Relaxed structures from a DFT study of the gas-phase abstraction Rh(C2H4)2(acac) + CH3 → Rh(CH3C(O)CHC(CH2)O)(C2H4)2 + CH4; acac: acetylacetonate

They can include metastable forms and fragments. Learned potentials proposed many of the starting structures.

A free molecule (9 C, 14 H, 2 O and 1 Rh atoms, doublet), relaxed in ωB97X-D3(BJ):
26
pbc="F F F"
Rh 0.929 0.303 0.011
C 2.702 -0.311 -0.945
H 3.269 0.524 -1.367
H 2.405 -1.085 -1.66
C 2.782 -0.611 0.418
H 2.548 -1.62 0.772
H 3.413 -0.015 1.084
C 1.546 2.016 1.069
H 2.517 1.89 1.557
H 0.718 2.276 1.737
C 1.467 2.316 -0.294
H 2.375 2.429 -0.894
H 0.577 2.812 -0.696
C -1.279 -3.306 -0.655
H -0.45 -3.989 -0.854
H -2.306 -3.677 -0.676
C -0.996 -1.926 -0.367
O 0.242 -1.579 -0.363
C -2.102 -1.075 -0.113
H -3.092 -1.531 -0.155
C -2.043 0.299 0.186
C -3.328 1.056 0.432
H -4.219 0.422 0.339
H -3.395 1.889 -0.285
H -3.296 1.496 1.441
O -0.985 0.996 0.276

The reactants' complex (10 C, 18 H, 2 O and 1 Rh atoms, doublet), relaxed in ωB97X-D3(BJ):
31
pbc="F F F"
Rh -0.782 -0.557 -0.238
C -1.345 -2.538 0.34
H -2.425 -2.666 0.439
H -0.756 -2.763 1.235
C -0.734 -2.56 -0.921
H 0.319 -2.839 -1.013
H -1.335 -2.694 -1.825
C -2.873 -0.114 -0.315
H -3.005 0.793 0.283
H -3.502 -0.962 -0.036
C -2.317 -0.029 -1.598
H -2.049 0.946 -2.014
H -2.498 -0.817 -2.334
C 0.391 3.486 0.776
H 1.304 3.911 1.214
H 0.239 3.903 -0.231
H -0.478 3.779 1.386
C 0.437 1.978 0.679
O -0.602 1.451 0.176
C 1.577 1.3 1.149
H 2.383 1.914 1.549
C 1.744 -0.095 1.229
C 2.997 -0.646 1.872
H 3.518 -1.286 1.145
H 2.711 -1.283 2.723
H 3.677 0.143 2.219
O 0.931 -0.98 0.819
C 0.453 -0.244 -1.979
H 0.066 -0.727 -2.886
H 0.509 0.846 -2.121
H 1.444 -0.649 -1.725
